Relaxed structures: P-421m AgYTe2(001) on Ia-3 Lu2O3(100)

2 cells of AgYTe2(001) on 1 of Lu2O3(100), with [110] along [001]; the film is strained by +1.6% and +1.6% in the plane and −1.9% along its normal. The learned potential PET-MAD placed the film on the substrate, for up to three pairs of terminations. DFT then relaxed up to 6 Å on each side of the interface, with the rest of the substrate held and the rest of the film rigid, and the same atoms of each slab alone.

The interface (20 Ag, 64 Lu, 96 O, 40 Te and 20 Y atoms), relaxed in r2SCAN+rVV10:
240
Lattice="10.2395 0 0 0 10.2395 0 0 0 57.6" pbc="T T F"
O 8.641 6.395 6.593
Lu 4.771 7.437 7.799
Lu 9.754 7.615 7.8
Lu 7.916 5.096 8.049
Lu 2.535 0.127 8.135
O 1.357 8.552 8.53
O 6.37 6.756 8.749
O 3.85 1.578 8.769
O 9.248 3.618 8.808
O 3.634 6.191 8.857
O 4.071 9.027 8.893
O 8.786 9.011 8.883
O 6.956 0.855 9.021
O 6.459 3.995 9.238
O 1.242 1.13 9.33
O 9.104 6.34 9.365
Lu 5.287 0.431 10.023
Lu 7.758 2.461 9.983
Lu 5.215 5.334 10.211
Lu 2.547 7.615 10.197
Lu 7.63 7.798 10.238
Lu 10.178 9.929 10.202
Lu 2.668 2.428 10.294
Lu 10.121 4.731 10.349
O 1.131 6.339 11.203
O 9.194 1.216 11.287
O 4.031 3.875 11.256
O 6.14 9.032 11.25
O 1.57 9.105 11.511
O 3.576 1.097 11.586
O 1.256 3.55 11.581
O 8.688 4.011 11.631
O 6.685 6.244 11.571
O 6.373 1.624 11.658
O 3.877 6.683 11.673
O 8.98 8.693 11.722
Lu 7.64 0.053 12.452
Lu 2.584 5.116 12.463
Lu 4.822 2.536 12.803
Lu 9.899 2.548 12.811
Lu 0.331 7.689 12.795
Lu 5.445 7.681 12.794
Lu 2.564 10.225 13.13
Lu 7.667 5.125 13.15
O 1.23 1.562 13.936
O 6.349 3.558 13.936
O 9.01 6.682 13.936
O 3.89 8.678 13.936
O 8.678 1.11 14.056
O 3.558 4.01 14.056
O 1.562 6.229 14.056
O 6.682 9.13 14.056
O 4.01 1.23 14.388
O 9.13 3.89 14.388
O 6.229 6.349 14.388
O 1.11 9.01 14.388
Lu 0 0.339 15.386
Lu 2.56 2.56 15.386
Lu 7.68 2.56 15.386
Lu 5.12 4.78 15.386
Lu 0 5.459 15.386
Lu 2.56 7.68 15.386
Lu 7.68 7.68 15.386
Lu 5.12 9.9 15.386
O 6.229 1.23 16.384
O 1.11 3.89 16.384
O 4.01 6.349 16.384
O 9.13 9.01 16.384
O 1.562 1.11 16.716
O 6.682 4.01 16.716
O 8.678 6.229 16.716
O 3.558 9.13 16.716
O 9.01 1.562 16.837
O 3.89 3.558 16.837
O 1.23 6.682 16.837
O 6.349 8.678 16.837
Lu 7.68 0 17.607
Lu 2.56 5.12 17.607
Lu 0.339 2.56 17.946
Lu 5.459 2.56 17.946
Lu 4.78 7.68 17.946
Lu 9.9 7.68 17.946
Lu 2.56 0 18.286
Lu 7.68 5.12 18.286
O 3.89 1.562 19.056
O 9.01 3.558 19.056
O 6.349 6.682 19.056
O 1.23 8.678 19.056
O 6.682 1.11 19.176
O 1.562 4.01 19.176
O 3.558 6.229 19.176
O 8.678 9.13 19.176
O 1.11 1.23 19.508
O 6.229 3.89 19.508
O 9.13 6.349 19.508
O 4.01 9.01 19.508
Lu 5.12 0.339 20.506
Lu 2.56 2.56 20.506
Lu 7.68 2.56 20.506
Lu 0 4.78 20.506
Lu 5.12 5.459 20.506
Lu 2.56 7.68 20.506
Lu 7.68 7.68 20.506
Lu 0 9.9 20.506
O 9.13 1.23 21.504
O 4.01 3.89 21.504
O 1.11 6.349 21.504
O 6.229 9.01 21.504
O 3.558 1.11 21.836
O 8.678 4.01 21.836
O 6.682 6.229 21.836
O 1.562 9.13 21.836
O 6.349 1.562 21.956
O 1.23 3.558 21.956
O 3.89 6.682 21.956
O 9.01 8.678 21.956
Lu 7.674 0.018 22.715
Lu 2.573 5.11 22.695
Lu 4.797 2.576 23.05
Lu 9.89 2.559 23.049
Lu 0.344 7.676 23.068
Lu 5.431 7.691 23.066
Lu 7.679 5.133 23.43
Lu 2.59 10.194 23.392
O 1.243 1.516 24.058
O 6.342 3.605 24.157
O 3.901 8.659 24.243
O 8.645 1.145 24.263
O 3.567 4.021 24.278
O 1.596 6.223 24.251
O 6.657 9.156 24.338
O 9.02 6.686 24.371
O 4.083 1.21 24.604
O 9.126 3.902 24.623
O 6.21 6.389 24.639
O 1.118 8.965 24.604
Lu 10.233 0.285 25.524
Lu 2.581 2.483 25.526
Lu 0.18 5.413 25.544
Lu 7.671 2.609 25.623
Lu 5.078 4.853 25.641
Lu 7.609 7.811 25.604
Lu 5.07 9.924 25.714
Lu 2.519 7.691 25.768
O 1.147 3.776 26.539
O 8.923 9.167 26.497
O 1.592 1.018 26.726
O 6.293 1.223 26.804
O 6.622 4.029 26.89
O 3.978 6.319 26.854
O 9.008 1.633 27.028
O 3.844 3.471 27.032
O 1.242 6.488 26.98
O 3.632 9.051 26.995
O 6.383 8.613 27.23
Lu 7.803 0.011 27.832
Lu 2.384 4.966 27.906
Lu 0.55 2.207 27.959
Lu 5.456 2.822 28.077
Y 4.697 7.871 28.311
O 1.333 3.647 29.266
Te 9.825 6.587 29.932
Te 4.872 0.704 30.122
Te 4.737 5.22 30.138
Te 9.822 0.536 30.239
Y 0.103 3.787 30.93
Ag 2.265 6.48 30.905
Ag 7.291 0.559 31.524
Ag 7.575 5.857 31.624
Ag 2.233 0.704 31.698
Y 4.9 3.041 32.355
Y 9.881 8.382 32.409
Te 7.858 3.241 32.683
Te 6.901 8.297 32.773
Te 2.646 8.432 32.776
Te 1.998 3.165 33.017
Te 4.856 1.081 34.733
Te 4.832 5.242 34.683
Te 9.946 6.208 34.691
Te 9.906 0.173 34.753
Y 9.934 3.174 35.058
Y 4.814 8.294 35.058
Ag 2.257 0.614 35.994
Ag 7.375 0.613 35.99
Ag 2.255 5.733 35.99
Ag 7.377 5.734 35.994
Y 4.815 3.174 36.929
Y 9.935 8.293 36.929
Te 1.786 3.174 37.279
Te 7.841 3.175 37.277
Te 2.721 8.294 37.277
Te 6.905 8.293 37.279
Te 9.939 0.146 39.254
Te 4.811 1.081 39.255
Te 4.819 5.265 39.254
Te 9.93 6.2 39.255
Y 9.934 3.174 39.603
Y 4.814 8.294 39.603
Ag 2.257 0.614 40.539
Ag 7.375 0.613 40.535
Ag 2.255 5.733 40.535
Ag 7.377 5.734 40.539
Y 4.815 3.174 41.474
Y 9.935 8.293 41.474
Te 1.786 3.174 41.824
Te 7.841 3.175 41.822
Te 2.721 8.294 41.822
Te 6.905 8.293 41.824
Te 9.939 0.146 43.799
Te 4.811 1.081 43.8
Te 4.819 5.265 43.799
Te 9.93 6.2 43.8
Y 9.934 3.174 44.149
Y 4.814 8.294 44.149
Ag 2.257 0.614 45.085
Ag 7.375 0.613 45.08
Ag 2.255 5.733 45.08
Ag 7.377 5.734 45.085
Y 4.815 3.174 46.019
Y 9.935 8.293 46.019
Te 1.786 3.174 46.369
Te 7.841 3.175 46.367
Te 2.721 8.294 46.367
Te 6.905 8.293 46.369
Te 9.931 0.24 48.239
Te 4.816 0.992 48.242
Te 4.812 5.36 48.239
Te 9.935 6.112 48.242
Y 9.933 3.176 48.856
Y 4.814 8.296 48.856
Ag 2.253 0.617 49.66
Ag 7.375 0.618 49.668
Ag 2.256 5.737 49.668
Ag 7.373 5.737 49.66
Y 4.812 3.177 50.167
Y 9.932 8.297 50.167
Te 1.931 3.178 50.978
Te 7.689 3.182 50.978
Te 2.569 8.302 50.978
Te 7.051 8.298 50.978

The strained slab of P-421m AgYTe2(001) alone (20 Ag, 40 Te and 20 Y atoms), relaxed in r2SCAN+rVV10:
80
Lattice="10.2395 0 0 0 10.2395 0 0 0 34.56" pbc="T T F"
Te 9.893 0.292 6.815
Te 4.774 0.953 6.814
Te 4.775 5.412 6.815
Te 9.896 6.073 6.814
Y 9.891 3.183 7.618
Y 4.772 8.302 7.618
Ag 2.217 0.623 8.146
Ag 7.334 0.621 8.148
Ag 2.218 5.739 8.147
Ag 7.339 5.747 8.146
Y 4.771 3.182 8.929
Y 9.89 8.303 8.929
Te 1.823 3.181 9.561
Te 7.719 3.183 9.559
Te 2.6 8.302 9.559
Te 6.942 8.302 9.561
Te 9.89 0.136 11.429
Te 4.77 1.109 11.428
Te 4.77 5.255 11.428
Te 9.889 6.229 11.428
Y 9.888 3.182 11.804
Y 4.768 8.302 11.804
Ag 2.211 0.622 12.74
Ag 7.33 0.621 12.735
Ag 2.21 5.741 12.735
Ag 7.331 5.742 12.74
Y 4.769 3.182 13.675
Y 9.889 8.301 13.675
Te 1.74 3.182 14.025
Te 7.795 3.183 14.023
Te 2.675 8.302 14.023
Te 6.86 8.301 14.025
Te 9.893 0.154 15.999
Te 4.765 1.089 16.001
Te 4.773 5.273 15.999
Te 9.885 6.208 16.001
Y 9.888 3.182 16.349
Y 4.768 8.302 16.349
Ag 2.211 0.622 17.285
Ag 7.33 0.621 17.281
Ag 2.21 5.741 17.281
Ag 7.331 5.742 17.285
Y 4.769 3.182 18.22
Y 9.889 8.301 18.22
Te 1.74 3.182 18.57
Te 7.795 3.183 18.568
Te 2.675 8.302 18.568
Te 6.86 8.301 18.57
Te 9.893 0.154 20.544
Te 4.765 1.089 20.546
Te 4.773 5.273 20.544
Te 9.885 6.208 20.546
Y 9.888 3.182 20.894
Y 4.768 8.302 20.894
Ag 2.211 0.622 21.83
Ag 7.33 0.621 21.826
Ag 2.21 5.741 21.826
Ag 7.331 5.742 21.83
Y 4.769 3.182 22.765
Y 9.889 8.301 22.765
Te 1.74 3.182 23.115
Te 7.795 3.183 23.113
Te 2.675 8.302 23.113
Te 6.86 8.301 23.115
Te 9.886 0.248 24.985
Te 4.77 1 24.988
Te 4.766 5.368 24.985
Te 9.89 6.12 24.988
Y 9.888 3.184 25.602
Y 4.768 8.304 25.602
Ag 2.208 0.625 26.406
Ag 7.33 0.625 26.414
Ag 2.21 5.745 26.414
Ag 7.327 5.745 26.406
Y 4.766 3.185 26.913
Y 9.886 8.305 26.913
Te 1.885 3.186 27.724
Te 7.643 3.19 27.724
Te 2.523 8.31 27.724
Te 7.005 8.306 27.724

The interface (20 Ag, 64 Lu, 96 O, 40 Te and 20 Y atoms), relaxed in r2SCAN+rVV10:
240
Lattice="10.2395 0 0 0 10.2395 0 0 0 57.6" pbc="T T F"
O 8.832 6.405 6.748
O 6.517 3.846 6.751
Lu 7.676 5.127 7.891
Lu 5.659 2.553 7.984
Lu 9.704 7.688 7.987
Lu 2.559 0.004 8.377
O 3.798 1.747 8.772
O 1.325 8.504 8.772
O 9.054 3.707 9.044
O 6.299 6.54 9.042
O 6.686 1.093 9.061
O 8.674 9.147 9.059
O 1.27 1.055 9.551
O 6.228 3.75 9.59
O 9.127 6.491 9.588
O 3.849 9.192 9.552
Lu 7.818 2.479 10.284
Lu 7.538 7.766 10.282
Lu 5.226 0.359 10.393
Lu 10.132 9.886 10.393
Lu 2.593 2.447 10.478
Lu 9.99 4.841 10.509
Lu 5.369 5.402 10.509
Lu 2.527 7.798 10.478
O 3.978 3.891 11.429
O 1.143 6.353 11.428
O 9.189 1.201 11.475
O 6.17 9.043 11.475
O 1.203 3.571 11.725
O 3.92 6.671 11.724
O 3.575 1.12 11.758
O 8.62 3.979 11.839
O 6.742 6.266 11.838
O 1.545 9.122 11.758
O 6.389 1.565 11.905
O 8.974 8.679 11.904
Lu 2.561 5.123 12.616
Lu 7.679 0.001 12.687
Lu 4.814 2.562 12.996
Lu 9.9 2.554 13.004
Lu 0.304 7.681 12.996
Lu 5.458 7.688 13.003
Lu 2.559 0 13.35
Lu 7.678 5.121 13.391
O 1.23 1.562 14.139
O 6.349 3.558 14.139
O 9.01 6.682 14.139
O 3.89 8.678 14.139
O 8.678 1.11 14.259
O 3.558 4.01 14.259
O 1.562 6.229 14.259
O 6.682 9.13 14.259
O 4.01 1.23 14.591
O 9.13 3.89 14.591
O 6.229 6.349 14.591
O 1.11 9.01 14.591
Lu 0 0.339 15.589
Lu 2.56 2.56 15.589
Lu 7.68 2.56 15.589
Lu 5.12 4.78 15.589
Lu 0 5.459 15.589
Lu 2.56 7.68 15.589
Lu 7.68 7.68 15.589
Lu 5.12 9.9 15.589
O 6.229 1.23 16.587
O 1.11 3.89 16.587
O 4.01 6.349 16.587
O 9.13 9.01 16.587
O 1.562 1.11 16.919
O 6.682 4.01 16.919
O 8.678 6.229 16.919
O 3.558 9.13 16.919
O 9.01 1.562 17.039
O 3.89 3.558 17.039
O 1.23 6.682 17.039
O 6.349 8.678 17.039
Lu 7.68 0 17.809
Lu 2.56 5.12 17.809
Lu 0.339 2.56 18.149
Lu 5.459 2.56 18.149
Lu 4.78 7.68 18.149
Lu 9.9 7.68 18.149
Lu 2.56 0 18.488
Lu 7.68 5.12 18.488
O 3.89 1.562 19.258
O 9.01 3.558 19.258
O 6.349 6.682 19.258
O 1.23 8.678 19.258
O 6.682 1.11 19.378
O 1.562 4.01 19.378
O 3.558 6.229 19.378
O 8.678 9.13 19.378
O 1.11 1.23 19.711
O 6.229 3.89 19.711
O 9.13 6.349 19.711
O 4.01 9.01 19.711
Lu 5.12 0.339 20.709
Lu 2.56 2.56 20.709
Lu 7.68 2.56 20.709
Lu 0 4.78 20.709
Lu 5.12 5.459 20.709
Lu 2.56 7.68 20.709
Lu 7.68 7.68 20.709
Lu 0 9.9 20.709
O 9.13 1.23 21.706
O 4.01 3.89 21.706
O 1.11 6.349 21.706
O 6.229 9.01 21.706
O 3.558 1.11 22.039
O 8.678 4.01 22.039
O 6.682 6.229 22.039
O 1.562 9.13 22.039
O 6.349 1.562 22.159
O 1.23 3.558 22.159
O 3.89 6.682 22.159
O 9.01 8.678 22.159
Lu 2.574 5.118 22.904
Lu 7.685 10.225 22.942
Lu 9.931 2.526 23.252
Lu 4.802 2.579 23.291
Lu 0.311 7.684 23.25
Lu 5.467 7.669 23.268
Lu 2.55 0.028 23.593
Lu 7.654 5.104 23.647
O 3.886 8.701 24.284
O 1.247 1.567 24.414
O 1.553 6.235 24.395
O 8.713 1.077 24.518
O 3.601 4.068 24.534
O 8.961 6.684 24.451
O 6.726 9.067 24.52
O 6.332 3.576 24.554
O 9.143 3.841 24.726
O 4.034 1.252 24.791
O 1.05 9.028 24.787
O 6.18 6.339 24.863
Lu 0.046 5.393 25.668
Lu 2.52 7.72 25.697
Lu 7.752 2.479 25.821
Lu 5.1 9.912 25.81
Lu 0.038 0.325 25.914
Lu 2.628 2.537 25.875
Lu 5.039 4.813 25.922
Lu 7.598 7.68 25.916
O 6.399 1.109 26.704
O 1.245 4.012 26.71
O 3.869 6.375 26.811
O 3.451 9.177 26.946
O 0.973 6.774 26.998
O 9.084 8.966 27.08
O 1.475 1.316 27.162
O 8.987 1.551 27.275
O 6.23 8.613 27.291
O 3.947 3.549 27.404
Te 8.178 5.107 27.883
Lu 7.572 0.008 28.008
Lu 2.426 5.322 28.041
Lu 0.333 2.692 28.175
Lu 4.308 7.96 28.331
Y 0.336 7.857 28.698
O 2.34 7.278 29.06
O 1.88 3.639 29.356
Y 3.79 2.78 29.484
Te 5.095 5.501 30.108
Te 10.225 0.397 30.187
Te 5.219 10.174 30.198
Ag 7.606 5.03 31.385
Ag 2.544 10.16 31.446
Ag 7.753 10.179 31.574
Ag 2.993 5.188 31.967
Te 8.363 7.52 32.293
Y 5.264 7.715 32.293
Y 0.065 2.467 32.429
Te 3.085 2.495 32.604
Te 7.352 2.578 32.571
Te 2.229 7.707 32.685
Te 0.095 0.429 34.591
Te 0.115 4.645 34.573
Te 5.256 5.578 34.556
Te 5.274 9.771 34.57
Y 5.238 2.545 34.894
Y 0.119 7.665 34.894
Ag 2.681 5.104 35.83
Ag 7.8 5.103 35.825
Ag 2.68 10.223 35.825
Ag 7.801 10.224 35.83
Y 0.12 2.544 36.765
Y 5.239 7.664 36.765
Te 3.145 2.545 37.113
Te 7.33 2.544 37.115
Te 2.21 7.664 37.115
Te 8.265 7.665 37.113
Te 0.115 0.451 39.091
Te 0.124 4.636 39.089
Te 5.235 5.571 39.091
Te 5.243 9.755 39.089
Y 5.238 2.545 39.439
Y 0.119 7.665 39.439
Ag 2.681 5.104 40.375
Ag 7.8 5.103 40.371
Ag 2.68 10.223 40.371
Ag 7.801 10.224 40.375
Y 0.12 2.544 41.31
Y 5.239 7.664 41.31
Te 3.145 2.545 41.658
Te 7.33 2.544 41.66
Te 2.21 7.664 41.66
Te 8.265 7.665 41.658
Te 0.115 0.451 43.636
Te 0.124 4.636 43.635
Te 5.235 5.571 43.636
Te 5.243 9.755 43.635
Y 5.238 2.545 43.984
Y 0.119 7.665 43.984
Ag 2.681 5.104 44.92
Ag 7.8 5.103 44.916
Ag 2.68 10.223 44.916
Ag 7.801 10.224 44.92
Y 0.12 2.544 45.855
Y 5.239 7.664 45.855
Te 3.145 2.545 46.203
Te 7.33 2.544 46.205
Te 2.21 7.664 46.205
Te 8.265 7.665 46.203
Te 0.12 0.362 48.078
Te 0.116 4.73 48.075
Te 5.24 5.482 48.078
Te 5.236 9.85 48.075
Y 5.238 2.547 48.692
Y 0.118 7.666 48.692
Ag 2.678 5.107 49.496
Ag 7.8 5.108 49.504
Ag 2.68 10.227 49.504
Ag 7.797 10.227 49.496
Y 0.117 2.548 50.003
Y 5.237 7.668 50.003
Te 7.475 2.549 50.814
Te 2.994 2.553 50.814
Te 2.355 7.669 50.814
Te 8.113 7.673 50.814
